Relaxed point defects in Te6SbBi3 (R3m)

Each is one defect in a periodic cell, named by the atoms that it adds and removes. Nearby atoms may have rearranged, and its site needn't be the most stable one. Unless it was free, the lattice is the bulk crystal's, which may come from another functional.

One interstitial Te atom (Bi21Sb7Te43, charge +1, atomic moments summing to 0.6 μB), loosely relaxed in r2SCAN+rVV10:
71
Lattice="-8.731 -7.5613 0 2.1827 -11.3419 0 0 -2.5204 20.9069" pbc="T T T"
Te -4.32 -15.22 0.116
Te -6.564 -11.425 0.084
Te -2.166 -11.432 0.091
Te -4.362 -7.701 0.107
Te -8.72 -7.624 0.11
Te 0.014 -7.637 0.053
Te -2.155 -3.89 0.094
Bi -6.542 -13.95 2.12
Bi -2.156 -13.953 2.132
Bi -4.363 -10.187 2.131
Bi 0.006 -10.153 2.108
Bi -6.536 -6.394 2.149
Bi -2.174 -6.405 2.112
Bi 0.002 -2.605 2.129
Te -0.009 -12.641 3.847
Te -2.188 -8.899 3.848
Te -0.006 -5.119 3.84
Te -6.555 -16.446 3.854
Te -4.372 -12.702 3.857
Te -6.551 -8.908 3.863
Te -4.353 -5.123 3.856
Te -6.543 -18.896 6.583
Te -4.353 -15.145 6.588
Te -6.549 -11.351 6.61
Te -2.207 -11.341 6.586
Te -4.353 -7.598 6.595
Te 0.028 -7.575 6.596
Te -2.178 -3.74 6.566
Bi -4.36 -17.645 8.325
Bi -6.514 -13.863 8.317
Bi -2.198 -13.847 8.329
Bi -0.032 -10.104 8.3
Bi -2.188 -6.263 8.251
Bi -0.032 -2.484 8.322
Bi -4.383 -10.094 8.35
Te -6.57 -16.444 10.344
Te -2.19 -16.355 10.338
Te -2.195 -8.689 10.323
Te -4.354 -12.609 10.432
Te -0.066 -12.626 10.41
Te -6.564 -8.827 10.393
Te 0.031 -4.991 10.354
Sb -2.191 -11.06 12.227
Sb -6.604 -18.977 12.292
Sb -4.497 -15.26 12.259
Sb -6.559 -11.334 12.326
Sb -4.412 -7.501 12.26
Sb 0.056 -7.483 12.273
Sb -2.098 -3.903 12.262
Te -4.432 -9.916 13.936
Te 0.024 -9.92 13.923
Te -4.477 -17.722 13.966
Te -6.559 -13.871 14.003
Te -2.118 -6.378 13.952
Te -0.05 -2.553 14.007
Te -2.23 -14.946 14.22
Te -2.191 -12.328 14.833
Te -6.496 -16.488 17.183
Te -6.503 -8.918 17.202
Te -2.161 -8.937 17.189
Te 0.005 -5.125 17.18
Te -2.147 -16.553 17.334
Te -4.426 -12.721 17.298
Te 0.115 -12.719 17.304
Bi 0.028 -7.663 18.888
Bi -6.464 -18.976 18.964
Bi 0.038 -15.254 19.006
Bi -4.368 -15.248 19.004
Bi -6.603 -11.428 18.969
Bi -2.162 -11.441 18.978
Bi -4.334 -7.714 18.989

One interstitial Te atom (Bi21Sb7Te43, charge +3, atomic moments summing to 0.7 μB), relaxed in r2SCAN+rVV10:
71
Lattice="-8.731 -7.5613 0 2.1827 -11.3419 0 0 -2.5204 20.9069" pbc="T T T"
Bi 0.064 -2.464 1.649
Bi -6.42 -13.822 1.944
Bi -4.225 -10.089 1.9
Bi 0.073 -9.917 1.936
Bi -2.274 -6.287 1.95
Bi -6.526 -6.194 1.931
Bi -2.196 -13.873 1.956
Te -6.429 -8.758 3.513
Te 0.032 -12.537 3.61
Te 0.018 -4.982 3.594
Te -6.519 -16.308 3.715
Te -4.32 -12.548 3.713
Te -2.154 -8.776 3.698
Te -4.393 -4.995 3.73
Te 0.032 -2.482 5.306
Te -4.398 -15.106 6.836
Te -2.23 -11.328 6.821
Te -0.027 -7.57 6.821
Te -4.34 -7.543 6.804
Te -6.559 -18.899 6.932
Te -6.558 -11.35 6.91
Te -2.291 -3.776 7.009
Bi -4.259 -17.584 8.605
Bi -6.635 -13.976 8.619
Bi -2.323 -13.787 8.625
Bi -0.143 -10.056 8.602
Bi -4.348 -9.988 8.598
Bi -2.209 -6.332 8.606
Bi -0.071 -2.506 8.928
Te -6.574 -16.388 10.605
Te -2.205 -16.381 10.623
Te -2.216 -8.838 10.614
Te -4.433 -12.552 10.669
Te -0.058 -12.573 10.669
Te -6.549 -8.79 10.657
Te -0.025 -5.055 10.668
Sb -4.394 -15.095 12.536
Sb -6.58 -18.899 12.616
Sb -6.58 -11.319 12.567
Sb -2.282 -11.33 12.624
Sb 0.01 -7.582 12.634
Sb -2.201 -3.76 12.625
Sb -4.406 -7.503 12.654
Te -4.393 -17.6 14.247
Te -6.584 -13.846 14.22
Te -2.24 -13.847 14.229
Te -0.037 -10.07 14.256
Te -4.435 -10.045 14.262
Te -2.196 -6.283 14.27
Te -0.074 -2.483 14.259
Te -2.117 -16.356 16.995
Te -6.514 -16.325 17.007
Te 0.032 -12.559 17.042
Te -4.316 -12.543 17.035
Te -6.541 -8.784 17.003
Te -2.148 -8.799 17.032
Te 0.064 -5.002 17.015
Bi -6.55 -18.817 18.716
Bi -4.283 -15.064 18.711
Bi -6.527 -11.29 18.739
Bi -4.34 -7.541 18.696
Bi 0.029 -7.499 18.738
Bi 0.035 -15.082 18.763
Bi -2.149 -11.303 18.805
Te -6.52 -21.348 20.782
Te -4.331 -17.562 20.821
Te -2.11 -13.85 20.783
Te -6.484 -13.831 20.786
Te -4.328 -10.023 20.821
Te 0.036 -10.021 20.841
Te -2.178 -6.273 20.794

One interstitial Te atom (Bi21Sb7Te43, charge -1, atomic moments summing to 0.6 μB), loosely relaxed in r2SCAN+rVV10:
71
Lattice="-8.731 -7.5613 0 2.1827 -11.3419 0 0 -2.5204 20.9069" pbc="T T T"
Bi -6.456 -13.954 1.884
Bi -2.126 -13.916 1.917
Bi 0.031 -10.104 1.931
Bi -2.09 -6.351 1.89
Bi 0.098 -2.592 1.941
Bi -4.307 -10.094 1.97
Bi -6.534 -6.368 1.972
Te 0.156 -5.156 3.616
Te -6.561 -16.436 3.677
Te -4.338 -12.646 3.682
Te 0.055 -12.63 3.666
Te -6.518 -8.865 3.736
Te -2.143 -8.781 3.672
Te -4.32 -5.112 3.656
Te -1.614 -4.19 6.232
Bi -2.094 -13.9 6.28
Te -2.236 -10.889 6.722
Te -4.743 -15.304 6.753
Te -6.628 -18.93 6.884
Te -4.444 -7.519 6.915
Te -6.539 -11.306 6.951
Te -0.025 -7.568 6.976
Bi -2.238 -6.178 8.53
Bi -0.31 -2.598 8.472
Bi -4.462 -17.674 8.686
Bi -6.555 -13.808 8.715
Bi -4.43 -10.031 8.71
Bi -0.069 -10.045 8.681
Te -1.437 -14.117 9.064
Te -6.57 -16.376 10.722
Te -4.319 -12.608 10.714
Te -6.615 -8.838 10.705
Te -2.21 -8.744 10.69
Te -0.026 -5.023 10.677
Te -4.47 -5.286 10.859
Te 0.187 -12.354 10.983
Sb -6.432 -11.415 12.544
Sb -2.2 -11.267 12.647
Sb -0.023 -7.508 12.616
Sb -4.348 -15.142 12.663
Sb -4.446 -7.57 12.682
Sb -2.16 -3.736 12.686
Sb -6.553 -18.853 12.799
Te -6.586 -13.871 14.281
Te -2.187 -13.818 14.264
Te -0.059 -10.002 14.33
Te -2.179 -6.266 14.269
Te -0.006 -2.538 14.286
Te -4.254 -17.548 14.424
Te -4.436 -10.204 14.375
Te -6.479 -16.425 17.033
Te -2.084 -16.404 17.044
Te 0.05 -12.629 17.041
Te -6.475 -8.873 17.015
Te -2.137 -8.861 17.022
Te 0.058 -5.064 17.047
Te -4.32 -12.669 17.053
Bi -6.48 -18.947 18.746
Bi 0.049 -7.595 18.738
Bi -4.3 -15.163 18.773
Bi 0.059 -15.147 18.779
Bi -6.496 -11.379 18.77
Bi -2.138 -11.376 18.755
Bi -4.32 -7.584 18.761
Te -4.279 -17.727 20.78
Te -6.481 -13.905 20.799
Te -2.158 -13.903 20.818
Te -8.673 -10.117 20.837
Te -4.317 -10.117 20.827
Te 0.063 -10.131 20.783
Te -2.119 -6.31 20.794

Bi in place of one Te atom (Bi22Sb7Te41, charge +3), relaxed in r2SCAN+rVV10:
70
Lattice="-8.731 -7.5613 0 2.1827 -11.3419 0 0 -2.5204 20.9069" pbc="T T T"
Te -4.404 -15.134 0.029
Te -2.175 -11.329 0.038
Te -4.398 -7.541 0.016
Te -2.199 -3.747 0.003
Te -6.567 -11.3 0.058
Bi -4.157 -10.111 1.942
Bi -6.567 -13.614 1.954
Bi 0.019 -10.083 2.043
Bi -6.518 -6.276 2.015
Bi -2.253 -13.92 2.054
Bi -2.181 -6.291 2.068
Bi -0.111 -2.5 2.104
Te -0.121 -12.6 3.794
Te -4.392 -12.536 3.774
Te -2.154 -8.809 3.791
Te -4.365 -5.04 3.804
Te -0.028 -5.023 3.808
Te -6.535 -16.4 3.885
Te -6.639 -8.765 3.925
Bi -6.356 -18.713 5.706
Te -4.284 -15.053 6.665
Te -6.574 -11.334 6.75
Te -4.299 -7.577 6.667
Te -2.159 -11.326 6.778
Te 0.023 -7.602 6.762
Te -2.13 -3.749 6.755
Bi -4.42 -17.662 8.123
Bi -6.509 -13.916 8.444
Bi -2.225 -6.273 8.443
Bi -2.154 -13.847 8.494
Bi -4.407 -10.089 8.467
Bi -0.156 -9.983 8.694
Bi 0.031 -2.714 8.689
Te -6.502 -16.379 10.501
Te -4.346 -12.587 10.542
Te -6.523 -8.779 10.543
Te -2.184 -8.803 10.519
Te -4.377 -5.085 10.51
Te 0.026 -5.059 10.489
Te 0.01 -12.6 10.569
Sb -2.261 -3.832 12.443
Sb -6.551 -18.943 12.501
Sb -4.388 -15.101 12.456
Sb -2.204 -11.384 12.49
Sb -6.531 -11.269 12.475
Sb 0.072 -7.654 12.575
Sb -4.437 -7.51 12.572
Te -2.191 -13.883 14.125
Te -6.535 -13.848 14.144
Te -4.366 -10.083 14.147
Te -2.182 -6.301 14.145
Te -0.02 -2.497 14.133
Te -4.397 -17.6 14.167
Te -0.01 -10.084 14.193
Te -6.544 -16.381 17.113
Te -2.179 -16.375 17.099
Te -4.354 -12.604 17.088
Te -0.002 -12.582 17.097
Te -6.53 -8.79 17.066
Te -2.196 -8.794 17.116
Te 0.024 -5.05 17.067
Bi -4.381 -15.104 18.799
Bi 0.059 -15.14 18.776
Bi -6.541 -11.25 18.761
Bi -2.171 -11.311 18.82
Bi -0.017 -7.556 18.843
Bi -6.573 -18.893 18.855
Bi -4.38 -7.526 18.858
Te -8.727 -10.091 20.903
Te -0.001 -10.079 20.896

Bi in place of one Te atom (Bi22Sb7Te41, charge +5), relaxed in r2SCAN+rVV10:
70
Lattice="-8.731 -7.5613 0 2.1827 -11.3419 0 0 -2.5204 20.9069" pbc="T T T"
Te -4.4 -15.135 0.004
Te -6.585 -11.34 0.013
Bi -2.216 -13.885 2.069
Bi -6.498 -13.839 2.112
Bi -4.464 -10.041 2.11
Bi -6.561 -6.321 2.082
Bi -2.211 -6.309 2.086
Bi -0.049 -2.611 2.121
Bi -0.023 -10.091 2.152
Te -6.56 -16.377 3.795
Te -4.369 -12.596 3.805
Te -0.046 -12.606 3.801
Te -6.622 -8.818 3.818
Te -2.226 -8.824 3.804
Te -4.393 -5.055 3.783
Te -0.039 -5.061 3.823
Te -4.329 -15.087 6.646
Te -4.359 -7.572 6.632
Te 0.067 -7.581 6.644
Te -6.552 -18.898 6.65
Te -6.549 -11.374 6.654
Te -2.155 -11.347 6.664
Te -2.182 -3.755 6.653
Bi -4.39 -17.568 8.286
Bi -4.396 -10.135 8.292
Bi -2.105 -6.297 8.277
Bi -6.539 -13.856 8.434
Bi -2.173 -13.801 8.438
Bi 0.059 -10.092 8.42
Bi -0.05 -2.538 8.416
Te -6.53 -16.42 10.448
Te -0.034 -5.03 10.409
Te -2.214 -16.392 10.532
Te -4.332 -12.584 10.452
Te 0.016 -12.587 10.48
Te -6.525 -8.869 10.544
Te -2.143 -8.756 10.547
Sb -4.166 -15.201 12.28
Sb -6.588 -11.101 12.338
Sb -0.195 -7.68 12.337
Sb -6.573 -18.823 12.448
Sb -2.219 -11.409 12.431
Sb -2.102 -3.766 12.421
Sb -4.383 -7.554 12.546
Te -4.368 -17.608 14.101
Te -2.156 -13.894 14.054
Te -4.413 -10.088 14.101
Te -0.054 -10.066 14.08
Te -2.188 -6.313 14.101
Te 0 -2.465 14.083
Bi -6.53 -13.845 15.548
Te -2.229 -16.376 17.119
Te -6.562 -16.349 17.071
Te -4.356 -12.666 17.098
Te -6.539 -8.866 17.102
Te -2.172 -8.808 17.102
Te 0.027 -5.023 17.056
Te -0.011 -12.631 17.151
Bi -4.384 -7.562 18.802
Bi -6.524 -19.157 18.942
Bi -6.508 -11.319 18.927
Bi -0.065 -7.529 18.915
Bi -4.395 -15.19 18.958
Bi -0.25 -15.06 18.988
Bi -2.022 -11.174 18.964
Te 0.01 -10.062 20.844
Te -0.015 -2.559 20.846
Te -2.23 -13.835 20.883
Te -4.382 -10.099 20.903
Te -2.196 -6.315 20.885

Te in place of one Bi atom (Bi20Sb7Te43, charge -1), relaxed in r2SCAN+rVV10:
70
Lattice="-8.731 -7.5613 0 2.1827 -11.3419 0 0 -2.5204 20.9069" pbc="T T T"
Bi -6.546 -13.878 2.033
Bi -2.164 -13.903 2.049
Bi -4.344 -10.107 2.035
Bi 0.01 -10.087 2.027
Bi -2.203 -6.29 2.017
Bi 0.012 -2.534 2.014
Bi -6.513 -6.314 2.053
Te -6.549 -16.392 3.775
Te -4.366 -12.615 3.768
Te -0.004 -12.601 3.761
Te -6.542 -8.855 3.779
Te -2.168 -8.804 3.767
Te -4.356 -5.051 3.837
Te -0.022 -5.042 3.75
Te -4.075 -15.264 6.414
Te -6.53 -18.91 6.738
Te -2.178 -11.321 6.729
Te -6.548 -11.438 6.783
Te -4.321 -7.612 6.767
Te 0.058 -7.491 6.805
Te -2.12 -3.764 6.76
Bi -2.249 -13.89 8.332
Bi -4.341 -17.529 8.358
Te -6.686 -13.823 8.481
Bi -4.359 -10.1 8.531
Bi 0.014 -10.081 8.543
Bi -2.218 -6.273 8.545
Bi 0.007 -2.494 8.51
Te -6.578 -16.323 10.485
Te -2.219 -16.343 10.546
Te -4.444 -12.622 10.517
Te -0.042 -12.59 10.52
Te -6.549 -8.778 10.535
Te -2.203 -8.813 10.518
Te -0.123 -4.962 10.668
Sb -6.625 -18.866 12.45
Sb -4.376 -15.073 12.538
Sb -2.272 -11.373 12.488
Sb -6.583 -11.272 12.458
Sb -4.417 -7.515 12.494
Sb -0.025 -7.53 12.512
Sb -2.133 -3.804 12.459
Te -4.418 -17.619 14.143
Te -6.626 -13.821 14.141
Te -0.07 -10.08 14.124
Te -4.417 -10.039 14.132
Te -0.041 -2.434 14.146
Te -2.317 -13.799 14.185
Te -2.241 -6.279 14.175
Te -6.504 -16.4 17.065
Te -2.15 -16.384 17.076
Te -4.352 -12.608 17.091
Te 0.031 -12.614 17.062
Te -6.525 -8.829 17.09
Te -2.162 -8.84 17.086
Te 0.037 -5.048 17.072
Bi -6.556 -18.893 18.827
Bi -4.348 -15.129 18.806
Bi 0.033 -15.116 18.805
Bi -2.168 -11.357 18.833
Bi -6.532 -11.34 18.827
Bi -4.359 -7.563 18.819
Bi 0.009 -7.567 18.815
Te -2.148 -6.307 20.849
Te -4.357 -17.664 20.885
Te -6.534 -13.87 20.888
Te -2.16 -13.893 20.882
Te -8.71 -10.081 20.888
Te -4.342 -10.1 20.862
Te 0.019 -10.086 20.857

Te in place of one Sb atom (Bi21Sb6Te43, charge -1), relaxed in r2SCAN+rVV10:
70
Lattice="-8.731 -7.5613 0 2.1827 -11.3419 0 0 -2.5204 20.9069" pbc="T T T"
Bi -6.553 -13.883 2.025
Bi -2.184 -13.873 2.031
Bi -4.359 -10.093 2.021
Bi 0.004 -10.096 2.025
Bi -6.541 -6.316 2.011
Bi -2.186 -6.32 2.025
Bi -0.005 -2.537 2.022
Te -6.563 -8.812 3.748
Te -6.547 -16.397 3.761
Te -4.383 -12.603 3.76
Te -0.013 -12.625 3.772
Te -2.188 -8.834 3.767
Te -4.381 -5.058 3.761
Te -0.013 -5.058 3.764
Te -6.548 -18.846 6.737
Te -6.541 -11.222 6.692
Te 0.026 -7.555 6.735
Te -4.341 -7.522 6.732
Te -2.169 -3.77 6.747
Te -4.308 -15.097 6.763
Te -2.186 -11.314 6.771
Bi -4.344 -17.624 8.513
Bi -6.543 -13.874 8.468
Bi -2.166 -13.822 8.543
Bi 0.012 -10.073 8.49
Bi -4.424 -10.047 8.485
Bi -2.191 -6.264 8.482
Bi 0.026 -2.487 8.453
Te -6.532 -16.187 10.414
Te -4.339 -12.536 10.531
Te -2.19 -8.819 10.549
Te -4.348 -5.057 10.512
Te 0.01 -4.985 10.512
Te 0.051 -12.575 10.614
Te -6.608 -8.795 10.567
Sb -4.343 -15.078 12.441
Sb -2.19 -11.376 12.438
Sb -4.369 -7.608 12.445
Sb 0.003 -7.526 12.409
Te -6.558 -18.744 12.619
Sb -6.622 -11.351 12.566
Sb -2.108 -3.828 12.556
Te -4.401 -17.586 14.129
Te -6.522 -13.911 14.103
Te -2.19 -13.878 14.143
Te -4.399 -10.088 14.145
Te 0.026 -10.019 14.125
Te -2.226 -6.395 14.119
Te -0.024 -2.953 14.338
Te -6.533 -16.395 17.096
Te -2.171 -16.407 17.058
Te -4.351 -12.614 17.066
Te 0.028 -12.631 17.059
Te -2.143 -8.851 17.08
Te -6.543 -8.844 17.057
Te 0.013 -5.13 17.092
Bi -6.542 -18.916 18.813
Bi -4.355 -15.134 18.812
Bi 0.015 -15.147 18.809
Bi -6.547 -11.362 18.805
Bi -2.168 -11.37 18.807
Bi -4.365 -7.582 18.794
Bi 0.009 -7.579 18.855
Te -4.363 -10.098 20.85
Te -4.358 -17.648 20.851
Te -6.537 -13.872 20.877
Te -2.171 -13.885 20.873
Te -0.002 -10.139 20.893
Te -2.191 -6.327 20.873
Te -0.005 -2.55 20.861

Te in place of one Bi atom (Bi47Sb16Te97, charge +1), relaxed in r2SCAN+rVV10:
160
Lattice="-17.462 0 0 -8.731 -15.1225 0 -8.731 5.0408 20.9069" pbc="T T T"
Bi -24.007 -13.862 2.038
Bi -19.644 -13.865 2.02
Bi -15.283 -13.865 2.02
Bi -10.917 -13.863 2.038
Bi -21.828 -10.082 2.021
Bi -17.462 -10.084 2.016
Bi -13.097 -10.081 2.02
Bi -8.731 -10.082 2.024
Bi -19.647 -6.304 2.02
Bi -15.278 -6.304 2.019
Bi -10.913 -6.302 2.024
Bi -6.55 -6.303 2.023
Bi -17.462 -2.527 2.038
Bi -13.095 -2.523 2.024
Bi -8.732 -2.523 2.023
Bi -4.367 -2.523 2.024
Te -17.46 -12.607 3.747
Te -19.643 -8.822 3.746
Te -15.273 -8.82 3.746
Te -26.188 -12.6 3.762
Te -21.798 -12.59 3.775
Te -13.117 -12.59 3.77
Te -24.004 -8.821 3.756
Te -10.911 -8.821 3.756
Te -17.457 -5.071 3.773
Te -21.823 -5.044 3.755
Te -13.093 -5.043 3.755
Te -8.727 -5.042 3.756
Te -19.642 -1.263 3.763
Te -15.272 -1.262 3.763
Te -10.909 -1.26 3.755
Te -6.546 -1.26 3.755
Te -24.002 -11.344 6.727
Te -10.922 -11.346 6.726
Te -21.833 -7.558 6.74
Te -13.09 -7.556 6.737
Te -8.731 -7.562 6.729
Te -19.635 -3.789 6.73
Te -15.286 -3.787 6.728
Te -10.914 -3.779 6.727
Te -6.545 -3.781 6.73
Te -17.462 0 6.728
Te -13.093 0.012 6.727
Te -8.729 -0.007 6.737
Te -4.365 0.009 6.727
Te -19.561 -11.294 6.787
Te -15.367 -11.285 6.787
Te -17.457 -7.664 6.792
Bi -26.191 -10.083 8.467
Bi -21.842 -10.07 8.488
Bi -13.078 -10.069 8.485
Bi -24.017 -6.295 8.47
Bi -19.659 -6.295 8.492
Bi -15.257 -6.29 8.491
Bi -10.903 -6.293 8.468
Bi -21.82 -2.518 8.466
Bi -17.458 -2.516 8.474
Bi -13.096 -2.515 8.466
Bi -8.728 -2.529 8.468
Bi -10.907 1.244 8.487
Bi -6.546 1.244 8.486
Bi -19.639 1.26 8.474
Bi -15.278 1.261 8.474
Te -17.46 -10.078 8.562
Te -17.458 -12.583 10.502
Te -28.374 -8.824 10.521
Te -24.006 -8.827 10.521
Te -19.624 -8.835 10.503
Te -15.288 -8.829 10.506
Te -26.19 -5.041 10.529
Te -21.82 -5.04 10.52
Te -17.457 -5.039 10.53
Te -13.097 -5.037 10.522
Te -24.003 -1.257 10.519
Te -19.64 -1.26 10.526
Te -15.276 -1.26 10.527
Te -10.913 -1.258 10.522
Te -21.822 2.519 10.527
Te -17.458 2.518 10.526
Te -13.093 2.518 10.529
Sb -28.371 -11.351 12.468
Sb -24.012 -11.352 12.47
Sb -19.648 -11.348 12.485
Sb -15.271 -11.346 12.483
Sb -26.193 -7.572 12.464
Sb -21.823 -7.566 12.475
Sb -17.461 -7.557 12.486
Sb -13.099 -7.563 12.477
Sb -24.002 -3.777 12.464
Sb -19.638 -3.775 12.47
Sb -15.285 -3.773 12.472
Sb -10.92 -3.777 12.466
Sb -21.817 0 12.468
Sb -17.463 -0.002 12.471
Sb -13.106 -0.001 12.472
Sb -8.727 0.001 12.475
Te -30.551 -10.083 14.128
Te -26.187 -10.082 14.126
Te -21.821 -10.083 14.13
Te -17.453 -10.084 14.136
Te -28.375 -6.307 14.121
Te -23.993 -6.311 14.118
Te -19.64 -6.304 14.129
Te -15.274 -6.303 14.13
Te -26.186 -2.511 14.121
Te -21.823 -2.523 14.126
Te -17.458 -2.521 14.132
Te -13.088 -2.524 14.128
Te -24.003 1.259 14.129
Te -19.64 1.259 14.13
Te -15.276 1.258 14.132
Te -10.906 1.257 14.129
Te -28.379 -8.821 17.096
Te -24.011 -8.821 17.095
Te -19.644 -8.821 17.1
Te -15.282 -8.822 17.098
Te -26.193 -5.038 17.091
Te -21.827 -5.04 17.095
Te -17.462 -5.042 17.096
Te -13.098 -5.041 17.096
Te -24.011 -1.257 17.096
Te -19.647 -1.26 17.096
Te -15.28 -1.26 17.096
Te -10.914 -1.258 17.096
Te -21.831 2.525 17.097
Te -17.463 2.521 17.095
Te -13.095 2.522 17.096
Te -8.732 2.524 17.099
Bi -30.557 -7.559 18.832
Bi -26.191 -7.56 18.829
Bi -21.826 -7.559 18.832
Bi -17.459 -7.559 18.832
Bi -28.374 -3.777 18.83
Bi -24.005 -3.776 18.83
Bi -19.641 -3.778 18.831
Bi -15.277 -3.778 18.831
Bi -26.191 0.003 18.832
Bi -21.824 0.004 18.831
Bi -17.459 0.002 18.83
Bi -13.095 0.003 18.831
Bi -24.008 3.784 18.832
Bi -19.642 3.783 18.831
Bi -15.276 3.782 18.83
Bi -10.912 3.783 18.833
Te -30.56 -10.08 20.881
Te -26.192 -10.081 20.875
Te -21.824 -10.08 20.881
Te -28.374 -6.301 20.873
Te -24.009 -6.301 20.873
Te -19.643 -6.305 20.881
Te -15.278 -6.304 20.881
Te -26.192 -2.521 20.873
Te -21.825 -2.52 20.875
Te -17.46 -2.521 20.877
Te -13.094 -2.521 20.875
Te -24.012 1.262 20.881
Te -19.643 1.26 20.877
Te -15.277 1.26 20.876
Te -10.91 1.261 20.881
Te -8.731 5.04 20.903

Te in place of one Sb atom (Bi48Sb15Te97, charge +1), relaxed in r2SCAN+rVV10:
160
Lattice="-17.462 0 0 -8.731 -15.1225 0 -8.731 5.0408 20.9069" pbc="T T T"
Bi -24.01 -13.864 2.027
Bi -19.645 -13.864 2.028
Bi -15.279 -13.864 2.027
Bi -10.914 -13.865 2.027
Bi -21.827 -10.085 2.027
Bi -17.462 -10.084 2.028
Bi -13.098 -10.085 2.026
Bi -8.731 -10.085 2.026
Bi -19.644 -6.304 2.027
Bi -15.281 -6.304 2.027
Bi -10.917 -6.305 2.027
Bi -6.547 -6.305 2.028
Bi -17.462 -2.523 2.027
Bi -13.097 -2.523 2.027
Bi -8.732 -2.521 2.028
Bi -4.365 -2.522 2.026
Te -26.19 -12.606 3.759
Te -21.825 -12.605 3.76
Te -17.458 -12.605 3.761
Te -13.09 -12.606 3.759
Te -24.007 -8.825 3.76
Te -19.641 -8.824 3.76
Te -15.274 -8.823 3.76
Te -10.912 -8.827 3.759
Te -21.823 -5.042 3.76
Te -17.459 -5.041 3.76
Te -13.095 -5.044 3.759
Te -8.728 -5.045 3.762
Te -19.639 -1.261 3.76
Te -15.277 -1.261 3.759
Te -10.911 -1.262 3.76
Te -6.543 -1.262 3.76
Te -24.015 -11.356 6.755
Te -19.649 -11.354 6.751
Te -15.285 -11.354 6.753
Te -10.922 -11.355 6.758
Te -21.835 -7.573 6.758
Te -17.468 -7.572 6.752
Te -13.101 -7.573 6.76
Te -8.74 -7.577 6.761
Te -19.65 -3.792 6.756
Te -15.286 -3.791 6.756
Te -10.92 -3.798 6.757
Te -6.556 -3.798 6.754
Te -17.468 -0.01 6.755
Te -13.102 -0.013 6.754
Te -8.736 -0.018 6.758
Te -4.371 -0.012 6.756
Bi -26.198 -10.087 8.487
Bi -21.824 -10.096 8.496
Bi -17.466 -10.092 8.494
Bi -13.11 -10.096 8.501
Bi -24.01 -6.319 8.503
Bi -19.644 -6.317 8.498
Bi -15.29 -6.316 8.499
Bi -10.926 -6.32 8.508
Bi -21.843 -2.539 8.484
Bi -17.467 -2.535 8.488
Bi -13.092 -2.537 8.485
Bi -8.735 -2.532 8.499
Bi -19.655 1.25 8.491
Bi -15.277 1.25 8.489
Bi -10.914 1.256 8.495
Bi -6.555 1.255 8.497
Te -8.733 2.51 10.549
Te -28.381 -8.843 10.559
Te -24.013 -8.841 10.555
Te -19.647 -8.834 10.55
Te -15.284 -8.834 10.552
Te -26.196 -5.056 10.55
Te -21.827 -5.053 10.556
Te -17.467 -5.053 10.553
Te -13.105 -5.051 10.556
Te -24.01 -1.271 10.556
Te -19.647 -1.274 10.57
Te -15.29 -1.268 10.573
Te -10.918 -1.27 10.554
Te -21.833 2.505 10.555
Te -17.465 2.491 10.577
Te -13.097 2.507 10.551
Sb -19.646 -11.354 12.49
Sb -15.291 -11.353 12.492
Sb -28.39 -11.336 12.498
Sb -24.009 -11.337 12.496
Sb -26.2 -7.571 12.502
Sb -21.837 -7.577 12.498
Sb -17.471 -7.579 12.492
Sb -13.105 -7.575 12.499
Sb -24.027 -3.802 12.502
Sb -19.676 -3.817 12.493
Sb -15.267 -3.814 12.495
Sb -10.913 -3.801 12.5
Sb -21.866 -0.027 12.491
Te -17.471 -0.018 12.484
Sb -13.073 -0.024 12.488
Sb -8.739 -0.014 12.496
Te -30.563 -10.095 14.158
Te -26.194 -10.087 14.154
Te -21.825 -10.098 14.157
Te -17.464 -10.094 14.154
Te -28.378 -6.315 14.155
Te -24.014 -6.317 14.157
Te -19.648 -6.319 14.158
Te -15.284 -6.316 14.158
Te -26.195 -2.534 14.156
Te -21.842 -2.543 14.157
Te -17.467 -2.524 14.161
Te -13.086 -2.54 14.153
Te -24.016 1.248 14.157
Te -19.638 1.234 14.161
Te -15.281 1.24 14.163
Te -10.912 1.247 14.155
Te -28.376 -8.822 17.101
Te -24.012 -8.822 17.101
Te -19.647 -8.822 17.096
Te -15.279 -8.822 17.095
Te -26.194 -5.042 17.098
Te -21.829 -5.041 17.101
Te -17.462 -5.021 17.088
Te -13.097 -5.04 17.101
Te -24.011 -1.262 17.101
Te -19.648 -1.263 17.107
Te -15.28 -1.261 17.106
Te -10.916 -1.262 17.101
Te -21.811 2.51 17.088
Te -17.461 2.521 17.105
Te -13.112 2.509 17.087
Te -8.731 2.518 17.095
Bi -30.554 -7.558 18.834
Bi -26.19 -7.557 18.834
Bi -21.826 -7.559 18.834
Bi -17.458 -7.557 18.824
Bi -28.371 -3.78 18.834
Bi -24.009 -3.78 18.834
Bi -19.644 -3.778 18.838
Bi -15.274 -3.776 18.838
Bi -26.191 0 18.833
Bi -21.825 -0.001 18.837
Bi -17.46 0.002 18.841
Bi -13.094 -0.001 18.837
Bi -24.005 3.782 18.825
Bi -19.638 3.784 18.837
Bi -15.278 3.784 18.837
Bi -10.911 3.781 18.827
Te -30.559 -10.085 20.878
Te -26.192 -10.084 20.882
Te -21.823 -10.085 20.878
Te -17.458 -10.082 20.859
Te -28.375 -6.303 20.882
Te -24.009 -6.303 20.881
Te -19.639 -6.305 20.877
Te -15.281 -6.303 20.877
Te -26.192 -2.522 20.881
Te -21.826 -2.522 20.882
Te -17.461 -2.521 20.885
Te -13.096 -2.521 20.882
Te -24.009 1.262 20.877
Te -19.644 1.259 20.885
Te -15.278 1.259 20.885
Te -10.912 1.261 20.878
